Relaxed crystal structures

Li2ScHO2 (P-3m1), relaxed in r2SCAN:
{"group": "P-3m1", "cell": {"a": 3.073, "c": 7.224}, "sites": [["Li", "2d", "1/3", "2/3", 0.3392], ["Sc", "1a", 0, 0, 0], ["O", "2d", "1/3", "2/3", 0.8437], ["H", "1b", 0, 0, 0.5]]}

Cs2RbH3 (P-3m1), relaxed in r2SCAN:
{"group": "P-3m1", "cell": {"a": 5.28, "c": 6.517}, "sites": [["Cs", "2d", "1/3", "2/3", 0.6692], ["Rb", "1a", 0, 0, 0], ["H", "2d", "1/3", "2/3", 0.1561], ["H", "1b", 0, 0, 0.5]]}

Cs2RbH3 (P-3m1), relaxed in PBEsol:
{"group": "P-3m1", "cell": {"a": 5.179, "c": 6.373}, "sites": [["Cs", "2d", "1/3", "2/3", 0.6672], ["Rb", "1a", 0, 0, 0], ["H", "2d", "1/3", "2/3", 0.1572], ["H", "1b", 0, 0, 0.5]]}

Cs2RbH3 (P-3m1), relaxed in r2SCAN:
{"group": "P-3m1", "cell": {"a": 4.411, "c": 10.878}, "sites": [["Cs", "2d", "1/3", "2/3", 0.328], ["Rb", "1a", 0, 0, 0], ["H", "2d", "1/3", "2/3", 0.846], ["H", "1b", 0, 0, 0.5]]}

Fr2CsH3 (P-3m1), relaxed in r2SCAN:
{"group": "P-3m1", "cell": {"a": 5.507, "c": 6.771}, "sites": [["Fr", "2d", "1/3", "2/3", 0.6707], ["Cs", "1a", 0, 0, 0], ["H", "2d", "1/3", "2/3", 0.1605], ["H", "1b", 0, 0, 0.5]]}

FrH (Pm-3m), relaxed in r2SCAN:
{"group": "Pm-3m", "cell": {"a": 3.939}, "sites": [["Fr", "1a", 0, 0, 0], ["H", "1b", 0.5, 0.5, 0.5]]}

Fr2CsH3 (P-3m1), relaxed in r2SCAN:
{"group": "P-3m1", "cell": {"a": 4.573, "c": 11.195}, "sites": [["Fr", "2d", "1/3", "2/3", 0.3312], ["Cs", "1a", 0, 0, 0], ["H", "2d", "1/3", "2/3", 0.8381], ["H", "1b", 0, 0, 0.5]]}

Fr2CsH3 (Cmcm), relaxed in r2SCAN:
{"group": "Cmcm", "cell": {"a": 12.224, "b": 12.049, "c": 5.096}, "sites": [["Cs", "4c", 0, 0.383, 0.25], ["Fr", "8g", 0.3322, 0.3751, 0.25], ["H", "4c", 0, 0.1189, 0.25], ["H", "8g", 0.3374, 0.112, 0.25]]}
